Relaxed structures: Na2CdSiSe4

Films of Na2CdSiSe4 were cut with (001) or (100) faces. Each has the bulk's composition, and bare surfaces. Indices refer to the conventional cell of the ordered crystal (I-42m). The in-plane lattice was held at the bulk's, and all atoms relaxed.

Na2CdSiSe4 (I-42m), relaxed in r2SCAN+rVV10:
{"group": "I-42m", "cell": {"a": 7.484, "c": 6.674}, "sites": [["Cd", "2a", 0, 0, 0], ["Na", "4c", 0, 0.5, 0], ["Se", "8i", 0.1735, 0.1735, 0.7062], ["Si", "2b", 0, 0, 0.5]]}

The (001) surface of Na2CdSiSe4 (I-42m), 9.9 Å film, relaxed in HSE06:
24
Lattice="7.5963 0 0 0 7.5963 0 0 0 22.384" pbc="T T F"
Se 6.264 1.332 6.456
Se 1.332 6.264 6.456
Na 3.798 0 7.505
Na 0 3.798 7.505
Si 0 0 7.717
Cd 3.798 3.798 8.092
Se 1.303 1.303 9.164
Se 6.294 6.294 9.164
Se 5.119 2.477 9.858
Se 2.477 5.119 9.858
Cd 0 0 11.192
Na 3.798 0 11.192
Na 0 3.798 11.192
Si 3.798 3.798 11.192
Se 2.477 2.477 12.526
Se 5.119 5.119 12.526
Se 6.294 1.303 13.22
Se 1.303 6.294 13.22
Cd 3.798 3.798 14.292
Si 0 0 14.667
Na 3.798 0 14.879
Na 0 3.798 14.879
Se 1.332 1.332 15.928
Se 6.264 6.264 15.928

The (001) surface of Na2CdSiSe4 (I-42m), 9.9 Å film, relaxed in PBEsol:
24
Lattice="7.4836 0 0 0 7.4836 0 0 0 22.384" pbc="T T F"
Se 6.164 1.319 6.475
Se 1.319 6.164 6.475
Na 3.742 0 7.599
Na 0 3.742 7.599
Si 0 0 7.766
Cd 3.742 3.742 8.091
Se 1.311 1.311 9.212
Se 6.173 6.173 9.212
Se 5.072 2.412 9.86
Se 2.412 5.072 9.86
Cd 0 0 11.192
Na 3.742 0 11.192
Na 0 3.742 11.192
Si 3.742 3.742 11.192
Se 2.412 2.412 12.524
Se 5.072 5.072 12.524
Se 6.173 1.311 13.172
Se 1.311 6.173 13.172
Cd 3.742 3.742 14.293
Si 0 0 14.618
Na 3.742 0 14.785
Na 0 3.742 14.785
Se 1.319 1.319 15.909
Se 6.164 6.164 15.909

The (001) surface of Na2CdSiSe4 (I-42m), 9.9 Å film, relaxed in r2SCAN:
24
Lattice="7.5641 0 0 0 7.5641 0 0 0 22.384" pbc="T T F"
Se 6.237 1.327 6.433
Se 1.327 6.237 6.433
Na 3.782 0 7.546
Na 0 3.782 7.546
Si 0 0 7.706
Cd 3.782 3.782 8.066
Se 1.306 1.306 9.157
Se 6.258 6.258 9.157
Se 5.105 2.459 9.862
Se 2.459 5.105 9.862
Cd 0 0 11.192
Na 3.782 0 11.192
Na 0 3.782 11.192
Si 3.782 3.782 11.192
Se 2.459 2.459 12.522
Se 5.105 5.105 12.522
Se 6.258 1.306 13.227
Se 1.306 6.258 13.227
Cd 3.782 3.782 14.318
Si 0 0 14.678
Na 3.782 0 14.838
Na 0 3.782 14.838
Se 1.327 1.327 15.951
Se 6.237 6.237 15.951

The (001) surface of Na2CdSiSe4 (I-42m), 9.9 Å film, relaxed in r2SCAN+rVV10:
24
Lattice="7.4838 0 0 0 7.4838 0 0 0 22.384" pbc="T T F"
Se 6.158 1.325 6.439
Se 1.325 6.158 6.439
Na 3.742 0 7.591
Na 0 3.742 7.591
Si 0 0 7.714
Cd 3.742 3.742 8.058
Se 1.306 1.306 9.165
Se 6.178 6.178 9.165
Se 5.064 2.42 9.864
Se 2.42 5.064 9.864
Cd 0 0 11.192
Na 3.742 0 11.192
Na 0 3.742 11.192
Si 3.742 3.742 11.192
Se 2.42 2.42 12.52
Se 5.064 5.064 12.52
Se 6.178 1.306 13.219
Se 1.306 6.178 13.219
Cd 3.742 3.742 14.326
Si 0 0 14.67
Na 3.742 0 14.793
Na 0 3.742 14.793
Se 1.325 1.325 15.945
Se 6.158 6.158 15.945

The (100) surface of Na2CdSiSe4 (I-42m), 11.2 Å film, relaxed in HSE06:
24
Lattice="7.5963 0 0 0 6.7043 0 0 0 23.09" pbc="T T F"
Se 2.404 1.353 6.359
Se 5.192 5.351 6.359
Cd 3.798 3.352 7.429
Si 3.798 0 7.575
Na 0 0 7.878
Na 0 3.352 8.007
Se 5.088 1.417 8.866
Se 2.508 5.287 8.866
Se 1.324 1.966 10.284
Se 6.273 4.738 10.284
Cd 0 0 11.545
Na 3.798 0 11.545
Si 0 3.352 11.545
Na 3.798 3.352 11.545
Se 6.273 1.966 12.806
Se 1.324 4.738 12.806
Se 2.508 1.417 14.224
Se 5.088 5.287 14.224
Na 0 3.352 15.083
Na 0 0 15.212
Si 3.798 0 15.515
Cd 3.798 3.352 15.661
Se 5.192 1.353 16.731
Se 2.404 5.351 16.731

The (100) surface of Na2CdSiSe4 (I-42m), 11.2 Å film, relaxed in PBEsol:
24
Lattice="7.4836 0 0 0 6.6252 0 0 0 23.09" pbc="T T F"
Se 2.356 1.35 6.428
Se 5.128 5.275 6.428
Cd 3.742 3.313 7.535
Si 3.742 0 7.666
Na 0 0 7.982
Na 0 3.313 7.993
Se 5.034 1.421 8.968
Se 2.45 5.204 8.968
Se 1.328 1.928 10.27
Se 6.155 4.697 10.27
Cd 0 0 11.545
Na 3.742 0 11.545
Si 0 3.313 11.545
Na 3.742 3.313 11.545
Se 6.155 1.928 12.82
Se 1.328 4.697 12.82
Se 2.45 1.421 14.122
Se 5.034 5.204 14.122
Na 0 0 15.108
Na 0 3.313 15.096
Si 3.742 0 15.424
Cd 3.742 3.313 15.555
Se 5.128 1.35 16.662
Se 2.356 5.275 16.662

The (100) surface of Na2CdSiSe4 (I-42m), 11.2 Å film, relaxed in r2SCAN:
24
Lattice="7.5641 0 0 0 6.7074 0 0 0 23.09" pbc="T T F"
Se 2.387 1.355 6.382
Se 5.177 5.353 6.382
Cd 3.782 3.354 7.464
Si 3.782 0 7.601
Na 0 0 7.924
Na 0 3.354 8.001
Se 5.076 1.42 8.897
Se 2.488 5.287 8.897
Se 1.326 1.966 10.28
Se 6.238 4.742 10.28
Cd 0 0 11.545
Na 3.782 0 11.545
Si 0 3.354 11.545
Na 3.782 3.354 11.545
Se 6.238 1.966 12.81
Se 1.326 4.742 12.81
Se 2.488 1.42 14.193
Se 5.076 5.287 14.193
Na 0 3.354 15.089
Na 0 0 15.166
Si 3.782 0 15.489
Cd 3.782 3.354 15.625
Se 5.177 1.355 16.708
Se 2.387 5.353 16.708

The (100) surface of Na2CdSiSe4 (I-42m), 11.2 Å film, relaxed in r2SCAN+rVV10:
24
Lattice="7.4838 0 0 0 6.6745 0 0 0 23.09" pbc="T T F"
Se 2.35 1.35 6.417
Se 5.134 5.325 6.417
Cd 3.742 3.337 7.516
Si 3.742 0 7.643
Na 0 0 7.958
Na 0 3.337 7.997
Se 5.033 1.417 8.943
Se 2.451 5.258 8.943
Se 1.326 1.954 10.278
Se 6.158 4.721 10.278
Cd 0 0 11.545
Na 3.742 0 11.545
Si 0 3.337 11.545
Na 3.742 3.337 11.545
Se 6.158 1.954 12.812
Se 1.326 4.721 12.812
Se 2.451 1.417 14.147
Se 5.033 5.258 14.147
Na 0 0 15.132
Na 0 3.337 15.093
Si 3.742 0 15.447
Cd 3.742 3.337 15.574
Se 5.134 1.35 16.673
Se 2.35 5.325 16.673
